Relaxed structures from a DFT study of Al at the (11-22)[1-100] symmetric tilt grain boundary in hcp Ru

They can include metastable forms and reference structures, such as a clean host or a free molecule. Learned potentials proposed many of the starting structures, and made any amorphous part.

A slab (AlRu175, net moment 1 μB), relaxed in r2SCAN with the first 24 atoms held:
176
Lattice="9.3673 5.0477 0 0 10.0955 0 0 0 36.82" pbc="T T F"
Ru 3.11 3.058 16.586
Ru 3.917 5.582 16.586
Ru 8.601 5.582 16.586
Ru 3.11 8.106 16.586
Ru 7.793 8.106 16.586
Ru 3.917 10.629 16.586
Ru 8.601 10.63 16.586
Ru 7.793 13.153 16.586
Ru 0.765 2.327 17.836
Ru 1.579 4.851 17.836
Ru 6.262 4.851 17.836
Ru 0.765 7.375 17.836
Ru 5.448 7.375 17.836
Ru 1.579 9.899 17.836
Ru 6.262 9.899 17.836
Ru 5.448 12.423 17.836
Ru 3.112 3.066 19.086
Ru 3.915 5.59 19.086
Ru 8.599 5.59 19.086
Ru 3.112 8.114 19.086
Ru 7.795 8.114 19.086
Ru 3.915 10.637 19.086
Ru 8.599 10.637 19.086
Ru 7.795 13.161 19.086
Ru 1.539 1.993 6.498
Ru 0.804 4.513 6.497
Ru 5.488 4.513 6.497
Ru 1.539 7.041 6.498
Ru 6.223 7.041 6.498
Ru 0.804 9.56 6.497
Ru 5.488 9.56 6.497
Ru 6.223 12.088 6.498
Ru 3.141 3.807 7.473
Ru 3.887 6.331 7.471
Ru 8.57 6.331 7.472
Ru 3.141 8.855 7.473
Ru 7.825 8.855 7.473
Ru 3.887 11.379 7.472
Ru 8.57 11.379 7.472
Ru 7.825 13.902 7.473
Ru 0.764 3.061 8.645
Ru 5.447 3.061 8.645
Ru 1.58 5.585 8.644
Ru 6.264 5.585 8.644
Ru 0.763 8.108 8.645
Ru 5.447 8.108 8.645
Ru 1.58 10.633 8.644
Ru 6.264 10.633 8.644
Ru 3.132 2.359 9.763
Ru 3.895 4.882 9.761
Ru 8.579 4.882 9.761
Ru 3.132 7.407 9.763
Ru 7.815 7.406 9.763
Ru 3.895 9.93 9.761
Ru 8.579 9.93 9.761
Ru 7.815 12.454 9.763
Ru 0.779 1.607 10.931
Ru 1.565 4.131 10.931
Ru 6.248 4.131 10.931
Ru 0.779 6.655 10.931
Ru 5.463 6.655 10.931
Ru 1.565 9.179 10.931
Ru 6.249 9.178 10.931
Ru 5.463 11.703 10.931
Ru 3.905 3.428 12.053
Ru 3.122 5.951 12.052
Ru 7.805 5.951 12.052
Ru 3.905 8.475 12.053
Ru 8.589 8.475 12.053
Ru 3.122 10.999 12.052
Ru 7.805 10.999 12.052
Ru 8.589 13.523 12.053
Ru 1.561 2.684 13.21
Ru 0.783 5.208 13.21
Ru 5.466 5.208 13.21
Ru 1.561 7.732 13.21
Ru 6.245 7.731 13.21
Ru 0.783 10.256 13.21
Ru 5.466 10.256 13.21
Ru 6.245 12.779 13.21
Ru 3.119 4.49 14.332
Ru 7.803 4.49 14.332
Ru 3.91 7.013 14.333
Ru 8.593 7.013 14.333
Ru 3.119 9.537 14.332
Ru 7.803 9.537 14.332
Ru 3.91 12.061 14.333
Ru 8.593 12.06 14.333
Ru 1.58 1.245 15.513
Ru 0.765 3.768 15.511
Ru 5.448 3.768 15.511
Ru 1.58 6.293 15.513
Ru 6.263 6.293 15.513
Ru 0.765 8.815 15.511
Ru 5.448 8.816 15.511
Ru 6.263 11.34 15.513
Ru 1.581 1.254 20.161
Ru 0.763 3.776 20.163
Ru 5.446 3.776 20.165
Ru 1.581 6.302 20.161
Ru 6.265 6.302 20.161
Ru 0.762 8.824 20.164
Ru 5.447 8.825 20.163
Ru 6.264 11.35 20.163
Ru 3.121 4.498 21.343
Ru 7.805 4.498 21.343
Ru 3.909 7.021 21.34
Ru 8.592 7.02 21.341
Ru 3.122 9.546 21.346
Ru 7.804 9.545 21.344
Ru 3.909 12.067 21.341
Ru 8.592 12.068 21.341
Ru 1.563 2.693 22.461
Ru 0.783 5.218 22.46
Ru 5.466 5.218 22.461
Ru 1.563 7.743 22.461
Ru 6.245 7.742 22.463
Ru 0.782 10.266 22.463
Ru 5.466 10.264 22.465
Ru 6.248 12.787 22.462
Ru 3.907 3.423 23.62
Ru 3.123 5.952 23.615
Ru 7.805 5.951 23.619
Ru 3.908 8.478 23.619
Ru 8.591 8.474 23.619
Ru 3.122 11.001 23.617
Ru 7.807 10.999 23.617
Ru 8.592 13.522 23.618
Ru 6.246 9.2 24.748
Ru 0.786 1.63 24.758
Ru 1.56 4.157 24.751
Ru 6.243 4.152 24.759
Ru 0.782 6.681 24.751
Ru 5.468 6.671 24.759
Ru 1.562 9.204 24.752
Ru 5.468 11.727 24.753
Ru 3.124 2.35 25.894
Ru 3.913 4.874 25.877
Ru 8.589 4.865 25.891
Ru 3.122 7.395 25.888
Ru 7.806 7.391 25.893
Ru 3.905 9.92 25.9
Ru 8.592 9.914 25.885
Ru 7.804 12.438 25.889
Ru 1.551 5.62 27.041
Ru 0.792 8.136 27.048
Ru 0.788 3.092 27.052
Ru 5.465 3.088 27.06
Ru 6.25 5.613 27.05
Ru 5.474 8.128 27.053
Ru 1.562 10.67 27.065
Ru 6.238 10.663 27.056
Ru 3.106 3.819 28.137
Ru 3.914 6.293 28.18
Ru 8.621 6.315 28.182
Ru 3.112 8.825 28.164
Ru 7.791 8.838 28.169
Ru 3.93 11.339 28.154
Ru 8.602 11.367 28.175
Ru 7.798 13.898 28.177
Ru 5.475 4.537 29.34
Ru 0.794 4.556 29.321
Ru 1.542 7.059 29.339
Ru 6.228 7.059 29.339
Ru 0.815 9.584 29.349
Ru 6.259 12.083 29.314
Ru 1.508 2.017 29.359
Ru 5.496 9.567 29.351
Ru 3.12 5.227 30.328
Ru 7.834 5.243 30.33
Ru 3.891 7.764 30.305
Ru 8.559 7.783 30.321
Ru 3.141 10.265 30.332
Ru 7.841 10.296 30.328
Ru 8.589 12.826 30.328
Al 3.932 2.664 30.374

A slab (AlRu176), relaxed in r2SCAN with the first 24 atoms held:
177
Lattice="9.3673 5.0477 0 0 10.0955 0 0 0 36.82" pbc="T T F"
Ru 3.11 3.058 16.586
Ru 3.917 5.582 16.586
Ru 8.601 5.582 16.586
Ru 3.11 8.106 16.586
Ru 7.793 8.106 16.586
Ru 3.917 10.629 16.586
Ru 8.601 10.63 16.586
Ru 7.793 13.153 16.586
Ru 0.765 2.327 17.836
Ru 1.579 4.851 17.836
Ru 6.262 4.851 17.836
Ru 0.765 7.375 17.836
Ru 5.448 7.375 17.836
Ru 1.579 9.899 17.836
Ru 6.262 9.899 17.836
Ru 5.448 12.423 17.836
Ru 3.112 3.066 19.086
Ru 3.915 5.59 19.086
Ru 8.599 5.59 19.086
Ru 3.112 8.114 19.086
Ru 7.795 8.114 19.086
Ru 3.915 10.637 19.086
Ru 8.599 10.637 19.086
Ru 7.795 13.161 19.086
Al 3.978 2.697 5.451
Ru 1.568 1.977 6.455
Ru 0.79 4.513 6.477
Ru 5.489 4.557 6.452
Ru 1.534 7.042 6.496
Ru 6.234 7.035 6.497
Ru 5.486 9.525 6.491
Ru 0.799 9.563 6.492
Ru 6.234 12.067 6.468
Ru 3.111 3.845 7.518
Ru 3.895 6.325 7.476
Ru 8.563 6.332 7.465
Ru 3.138 8.833 7.479
Ru 7.83 8.86 7.475
Ru 3.883 11.331 7.486
Ru 8.58 11.378 7.473
Ru 7.816 13.902 7.457
Ru 0.767 3.062 8.623
Ru 5.454 3.057 8.618
Ru 1.562 5.599 8.647
Ru 0.76 8.109 8.646
Ru 5.453 8.1 8.649
Ru 1.581 10.63 8.639
Ru 6.256 10.624 8.635
Ru 6.274 5.598 8.67
Ru 3.138 2.363 9.762
Ru 3.908 4.888 9.78
Ru 8.577 4.881 9.758
Ru 3.126 7.406 9.765
Ru 7.816 7.405 9.762
Ru 3.897 9.925 9.775
Ru 8.582 9.927 9.762
Ru 7.809 12.454 9.755
Ru 0.781 1.607 10.924
Ru 1.562 4.13 10.925
Ru 6.245 4.128 10.922
Ru 0.778 6.658 10.932
Ru 5.465 6.655 10.934
Ru 1.564 9.181 10.933
Ru 6.25 9.182 10.936
Ru 5.461 11.703 10.921
Ru 3.906 3.426 12.055
Ru 3.122 5.952 12.056
Ru 7.807 5.95 12.052
Ru 3.907 8.474 12.056
Ru 8.591 8.474 12.053
Ru 3.12 10.998 12.058
Ru 7.807 10.999 12.052
Ru 8.588 13.521 12.05
Ru 1.56 2.684 13.209
Ru 0.782 5.208 13.209
Ru 5.467 5.208 13.21
Ru 1.561 7.733 13.212
Ru 6.246 7.732 13.21
Ru 0.781 10.256 13.208
Ru 5.467 10.258 13.21
Ru 6.245 12.779 13.208
Ru 3.119 4.49 14.332
Ru 7.802 4.489 14.331
Ru 3.91 7.013 14.335
Ru 8.592 7.013 14.333
Ru 3.12 9.538 14.332
Ru 7.803 9.54 14.332
Ru 3.909 12.06 14.332
Ru 8.593 12.06 14.332
Ru 1.579 1.244 15.514
Ru 0.765 3.767 15.512
Ru 5.448 3.768 15.51
Ru 1.58 6.293 15.513
Ru 6.264 6.293 15.515
Ru 0.764 8.816 15.512
Ru 5.449 8.816 15.511
Ru 6.263 11.341 15.512
Ru 1.581 1.254 20.162
Ru 0.763 3.777 20.163
Ru 5.446 3.777 20.164
Ru 1.581 6.302 20.163
Ru 6.264 6.301 20.162
Ru 0.762 8.825 20.164
Ru 5.446 8.825 20.164
Ru 6.264 11.349 20.162
Ru 3.121 4.497 21.344
Ru 7.805 4.497 21.344
Ru 3.908 7.021 21.343
Ru 8.592 7.021 21.342
Ru 3.121 9.545 21.344
Ru 7.805 9.545 21.344
Ru 3.908 12.069 21.342
Ru 8.592 12.069 21.343
Ru 1.563 2.692 22.461
Ru 0.782 5.217 22.462
Ru 5.466 5.217 22.462
Ru 1.563 7.74 22.461
Ru 6.247 7.74 22.461
Ru 0.782 10.265 22.462
Ru 5.466 10.265 22.462
Ru 6.247 12.788 22.461
Ru 3.906 3.427 23.618
Ru 3.122 5.951 23.62
Ru 7.806 5.951 23.619
Ru 3.906 8.475 23.618
Ru 8.59 8.475 23.619
Ru 3.122 10.999 23.619
Ru 7.806 10.999 23.62
Ru 8.59 13.523 23.618
Ru 0.784 1.631 24.754
Ru 1.56 4.154 24.753
Ru 6.243 4.154 24.753
Ru 0.784 6.679 24.754
Ru 5.467 6.679 24.754
Ru 1.56 9.202 24.753
Ru 6.243 9.202 24.753
Ru 5.467 11.726 24.754
Ru 3.12 2.344 25.89
Ru 3.908 4.868 25.89
Ru 8.592 4.868 25.889
Ru 3.12 7.392 25.89
Ru 7.804 7.392 25.89
Ru 3.908 9.916 25.89
Ru 8.592 9.916 25.89
Ru 7.804 12.44 25.89
Ru 0.791 3.091 27.05
Ru 5.474 3.091 27.05
Ru 1.554 5.615 27.052
Ru 6.238 5.615 27.052
Ru 0.791 8.139 27.05
Ru 5.474 8.139 27.05
Ru 1.554 10.663 27.052
Ru 6.238 10.663 27.052
Ru 3.105 3.794 28.171
Ru 3.923 6.318 28.172
Ru 8.606 6.318 28.172
Ru 3.105 8.842 28.171
Ru 7.789 8.841 28.171
Ru 3.923 11.366 28.172
Ru 8.606 11.366 28.172
Ru 7.789 13.889 28.171
Ru 1.546 2.013 29.343
Ru 0.8 4.538 29.342
Ru 5.484 4.538 29.342
Ru 1.546 7.061 29.343
Ru 6.229 7.061 29.343
Ru 0.8 9.585 29.342
Ru 5.484 9.585 29.342
Ru 6.229 12.108 29.343
Ru 3.881 2.729 30.319
Ru 3.148 5.249 30.32
Ru 7.831 5.248 30.32
Ru 3.881 7.777 30.319
Ru 8.564 7.777 30.319
Ru 3.148 10.296 30.32
Ru 7.831 10.296 30.32
Ru 8.564 12.824 30.319

A slab (AlRu175, net moment 0.1 μB), relaxed in r2SCAN with the first 24 atoms held:
176
Lattice="9.3673 5.0477 0 0 10.0955 0 0 0 36.82" pbc="T T F"
Ru 3.11 3.058 16.586
Ru 3.917 5.582 16.586
Ru 8.601 5.582 16.586
Ru 3.11 8.106 16.586
Ru 7.793 8.106 16.586
Ru 3.917 10.629 16.586
Ru 8.601 10.63 16.586
Ru 7.793 13.153 16.586
Ru 0.765 2.327 17.836
Ru 1.579 4.851 17.836
Ru 6.262 4.851 17.836
Ru 0.765 7.375 17.836
Ru 5.448 7.375 17.836
Ru 1.579 9.899 17.836
Ru 6.262 9.899 17.836
Ru 5.448 12.423 17.836
Ru 3.112 3.066 19.086
Ru 3.915 5.59 19.086
Ru 8.599 5.59 19.086
Ru 3.112 8.114 19.086
Ru 7.795 8.114 19.086
Ru 3.915 10.637 19.086
Ru 8.599 10.637 19.086
Ru 7.795 13.161 19.086
Ru 1.621 1.955 6.503
Ru 0.78 4.448 6.5
Ru 5.545 4.537 6.461
Ru 1.535 7.045 6.513
Ru 6.248 7.045 6.495
Ru 0.784 9.561 6.5
Ru 5.488 9.555 6.502
Ru 6.241 12.092 6.495
Al 3.198 3.861 7.376
Ru 3.828 11.385 7.411
Ru 8.567 6.327 7.471
Ru 3.908 6.378 7.473
Ru 3.14 8.865 7.463
Ru 7.841 8.863 7.46
Ru 8.575 11.388 7.455
Ru 7.82 13.897 7.465
Ru 5.443 3.054 8.627
Ru 1.58 5.587 8.633
Ru 6.26 5.58 8.648
Ru 0.766 8.107 8.65
Ru 6.261 10.633 8.649
Ru 0.781 3.042 8.667
Ru 5.465 8.112 8.65
Ru 1.571 10.609 8.661
Ru 3.117 2.348 9.775
Ru 3.887 4.898 9.784
Ru 8.58 4.881 9.765
Ru 3.133 7.393 9.753
Ru 7.825 7.408 9.751
Ru 3.905 9.927 9.762
Ru 8.58 9.93 9.755
Ru 7.806 12.454 9.758
Ru 0.779 1.605 10.942
Ru 1.569 4.128 10.933
Ru 6.242 4.134 10.924
Ru 0.778 6.652 10.932
Ru 5.466 6.663 10.935
Ru 1.564 9.172 10.931
Ru 6.252 9.174 10.929
Ru 5.465 11.704 10.93
Ru 3.906 8.48 12.049
Ru 3.12 10.998 12.038
Ru 7.805 10.999 12.049
Ru 3.909 3.43 12.054
Ru 7.804 5.949 12.051
Ru 3.12 5.955 12.057
Ru 8.588 8.475 12.053
Ru 8.59 13.521 12.051
Ru 1.561 2.687 13.214
Ru 0.782 5.206 13.207
Ru 5.467 5.21 13.208
Ru 1.562 7.726 13.205
Ru 6.246 7.733 13.213
Ru 0.784 10.257 13.215
Ru 5.468 10.259 13.215
Ru 6.245 12.779 13.209
Ru 3.12 4.487 14.329
Ru 7.803 4.49 14.33
Ru 3.91 7.014 14.335
Ru 8.593 7.013 14.333
Ru 3.119 9.542 14.33
Ru 7.802 9.538 14.331
Ru 3.909 12.062 14.333
Ru 8.594 12.061 14.333
Ru 1.581 1.244 15.513
Ru 0.765 3.769 15.512
Ru 5.448 3.769 15.511
Ru 1.58 6.295 15.512
Ru 6.263 6.293 15.512
Ru 0.766 8.817 15.509
Ru 5.448 8.819 15.51
Ru 6.264 11.342 15.514
Ru 1.581 1.254 20.162
Ru 0.763 3.777 20.163
Ru 5.447 3.777 20.163
Ru 1.581 6.302 20.162
Ru 6.264 6.302 20.162
Ru 0.763 8.825 20.163
Ru 5.446 8.825 20.163
Ru 6.264 11.349 20.162
Ru 3.121 4.498 21.343
Ru 7.805 4.498 21.344
Ru 3.908 7.021 21.343
Ru 8.592 7.021 21.342
Ru 3.121 9.545 21.344
Ru 7.805 9.545 21.344
Ru 3.908 12.069 21.343
Ru 8.592 12.069 21.343
Ru 1.563 2.693 22.461
Ru 0.782 5.217 22.461
Ru 5.466 5.217 22.462
Ru 1.563 7.74 22.461
Ru 6.247 7.74 22.46
Ru 0.782 10.265 22.462
Ru 5.466 10.265 22.461
Ru 6.247 12.788 22.461
Ru 3.906 3.427 23.618
Ru 3.122 5.951 23.619
Ru 7.806 5.951 23.619
Ru 3.906 8.475 23.618
Ru 8.59 8.475 23.618
Ru 3.122 10.999 23.62
Ru 7.806 10.999 23.62
Ru 8.59 13.523 23.618
Ru 0.784 1.631 24.754
Ru 1.56 4.155 24.753
Ru 6.243 4.155 24.753
Ru 0.784 6.679 24.754
Ru 5.467 6.679 24.754
Ru 1.56 9.202 24.753
Ru 6.243 9.202 24.753
Ru 5.467 11.727 24.754
Ru 3.12 2.345 25.89
Ru 3.908 4.868 25.889
Ru 8.591 4.868 25.889
Ru 3.12 7.392 25.89
Ru 7.804 7.392 25.89
Ru 3.908 9.916 25.89
Ru 8.591 9.916 25.89
Ru 7.804 12.44 25.89
Ru 0.791 3.091 27.05
Ru 5.474 3.091 27.05
Ru 1.554 5.615 27.052
Ru 6.238 5.615 27.052
Ru 0.791 8.139 27.05
Ru 5.474 8.139 27.05
Ru 1.554 10.663 27.052
Ru 6.238 10.663 27.052
Ru 3.105 3.794 28.171
Ru 3.923 6.319 28.172
Ru 8.606 6.319 28.172
Ru 3.105 8.842 28.171
Ru 7.789 8.842 28.171
Ru 3.923 11.366 28.172
Ru 8.606 11.366 28.172
Ru 7.789 13.889 28.171
Ru 1.545 2.014 29.343
Ru 0.8 4.538 29.341
Ru 5.484 4.538 29.341
Ru 1.545 7.061 29.343
Ru 6.229 7.061 29.343
Ru 0.8 9.586 29.341
Ru 5.484 9.586 29.341
Ru 6.229 12.109 29.343
Ru 3.881 2.729 30.319
Ru 3.147 5.249 30.32
Ru 7.831 5.249 30.32
Ru 3.881 7.777 30.319
Ru 8.565 7.777 30.319
Ru 3.147 10.296 30.32
Ru 7.831 10.296 30.32
Ru 8.565 12.824 30.319

A slab (Ru176), relaxed in r2SCAN with the first 24 atoms held:
176
Lattice="9.3673 5.0477 0 0 10.0955 0 0 0 36.82" pbc="T T F"
Ru 3.11 3.058 16.586
Ru 3.917 5.582 16.586
Ru 8.601 5.582 16.586
Ru 3.11 8.106 16.586
Ru 7.793 8.106 16.586
Ru 3.917 10.629 16.586
Ru 8.601 10.63 16.586
Ru 7.793 13.153 16.586
Ru 0.765 2.327 17.836
Ru 1.579 4.851 17.836
Ru 6.262 4.851 17.836
Ru 0.765 7.375 17.836
Ru 5.448 7.375 17.836
Ru 1.579 9.899 17.836
Ru 6.262 9.899 17.836
Ru 5.448 12.423 17.836
Ru 3.112 3.066 19.086
Ru 3.915 5.59 19.086
Ru 8.599 5.59 19.086
Ru 3.112 8.114 19.086
Ru 7.795 8.114 19.086
Ru 3.915 10.637 19.086
Ru 8.599 10.637 19.086
Ru 7.795 13.161 19.086
Ru 1.539 1.993 6.498
Ru 0.804 4.513 6.497
Ru 5.488 4.513 6.497
Ru 1.539 7.041 6.498
Ru 6.223 7.041 6.498
Ru 0.804 9.56 6.497
Ru 5.488 9.56 6.497
Ru 6.223 12.088 6.498
Ru 3.142 3.807 7.473
Ru 3.887 6.331 7.472
Ru 8.571 6.331 7.472
Ru 3.142 8.855 7.473
Ru 7.825 8.855 7.473
Ru 3.887 11.379 7.472
Ru 8.571 11.379 7.472
Ru 7.825 13.902 7.473
Ru 0.764 3.061 8.645
Ru 5.447 3.061 8.645
Ru 1.58 5.585 8.644
Ru 6.264 5.585 8.644
Ru 0.764 8.108 8.645
Ru 5.447 8.108 8.645
Ru 1.58 10.633 8.644
Ru 6.264 10.633 8.644
Ru 3.132 2.359 9.763
Ru 3.895 4.882 9.761
Ru 8.579 4.882 9.761
Ru 3.132 7.407 9.763
Ru 7.815 7.407 9.763
Ru 3.895 9.93 9.761
Ru 8.579 9.93 9.761
Ru 7.815 12.454 9.763
Ru 0.779 1.607 10.931
Ru 1.565 4.131 10.931
Ru 6.249 4.131 10.931
Ru 0.779 6.655 10.931
Ru 5.463 6.655 10.931
Ru 1.565 9.178 10.931
Ru 6.249 9.178 10.931
Ru 5.463 11.703 10.931
Ru 3.905 3.428 12.053
Ru 3.122 5.951 12.052
Ru 7.806 5.951 12.052
Ru 3.905 8.475 12.053
Ru 8.589 8.475 12.053
Ru 3.122 10.999 12.052
Ru 7.806 10.999 12.052
Ru 8.589 13.523 12.053
Ru 1.561 2.684 13.21
Ru 0.783 5.208 13.21
Ru 5.466 5.208 13.21
Ru 1.561 7.731 13.21
Ru 6.245 7.731 13.21
Ru 0.783 10.256 13.21
Ru 5.466 10.256 13.21
Ru 6.245 12.779 13.21
Ru 3.119 4.49 14.332
Ru 7.803 4.49 14.332
Ru 3.91 7.013 14.333
Ru 8.593 7.013 14.333
Ru 3.119 9.537 14.332
Ru 7.803 9.537 14.332
Ru 3.91 12.06 14.333
Ru 8.593 12.06 14.333
Ru 1.58 1.245 15.513
Ru 0.765 3.768 15.511
Ru 5.448 3.768 15.511
Ru 1.58 6.293 15.513
Ru 6.263 6.293 15.513
Ru 0.765 8.816 15.511
Ru 5.448 8.816 15.511
Ru 6.263 11.341 15.513
Ru 1.581 1.254 20.162
Ru 0.763 3.777 20.164
Ru 5.446 3.777 20.164
Ru 1.581 6.302 20.162
Ru 6.264 6.302 20.162
Ru 0.762 8.825 20.163
Ru 5.446 8.825 20.164
Ru 6.264 11.349 20.162
Ru 3.121 4.498 21.344
Ru 7.805 4.498 21.344
Ru 3.908 7.021 21.343
Ru 8.592 7.021 21.343
Ru 3.121 9.545 21.344
Ru 7.805 9.545 21.344
Ru 3.908 12.069 21.343
Ru 8.592 12.069 21.343
Ru 1.563 2.693 22.461
Ru 0.782 5.217 22.462
Ru 5.466 5.217 22.462
Ru 1.563 7.741 22.46
Ru 6.247 7.74 22.461
Ru 0.782 10.265 22.462
Ru 5.466 10.265 22.462
Ru 6.247 12.788 22.461
Ru 3.906 3.427 23.619
Ru 3.122 5.951 23.619
Ru 7.806 5.951 23.62
Ru 3.906 8.475 23.618
Ru 8.59 8.475 23.619
Ru 3.122 10.999 23.62
Ru 7.806 10.999 23.619
Ru 8.59 13.523 23.618
Ru 0.784 1.631 24.755
Ru 1.56 4.155 24.753
Ru 6.243 4.155 24.753
Ru 0.784 6.679 24.754
Ru 5.467 6.679 24.755
Ru 1.56 9.203 24.753
Ru 6.243 9.202 24.753
Ru 5.467 11.727 24.754
Ru 3.12 2.345 25.889
Ru 3.908 4.868 25.889
Ru 8.591 4.868 25.89
Ru 3.12 7.393 25.889
Ru 7.804 7.392 25.89
Ru 3.908 9.915 25.889
Ru 8.591 9.916 25.89
Ru 7.804 12.44 25.89
Ru 0.791 3.091 27.051
Ru 5.474 3.091 27.051
Ru 1.554 5.615 27.052
Ru 6.238 5.615 27.052
Ru 0.79 8.139 27.05
Ru 5.474 8.139 27.05
Ru 1.554 10.663 27.052
Ru 6.238 10.663 27.052
Ru 3.106 3.793 28.171
Ru 3.922 6.317 28.172
Ru 8.607 6.318 28.172
Ru 3.106 8.842 28.17
Ru 7.789 8.842 28.171
Ru 3.922 11.366 28.171
Ru 8.606 11.366 28.172
Ru 7.789 13.889 28.171
Ru 1.545 2.014 29.343
Ru 0.801 4.539 29.342
Ru 5.484 4.539 29.342
Ru 1.546 7.061 29.343
Ru 6.229 7.062 29.343
Ru 0.801 9.586 29.342
Ru 5.484 9.585 29.342
Ru 6.228 12.109 29.343
Ru 3.883 2.726 30.319
Ru 3.147 5.247 30.32
Ru 7.831 5.249 30.32
Ru 3.881 7.777 30.319
Ru 8.565 7.776 30.319
Ru 3.147 10.295 30.32
Ru 7.831 10.297 30.32
Ru 8.565 12.825 30.319
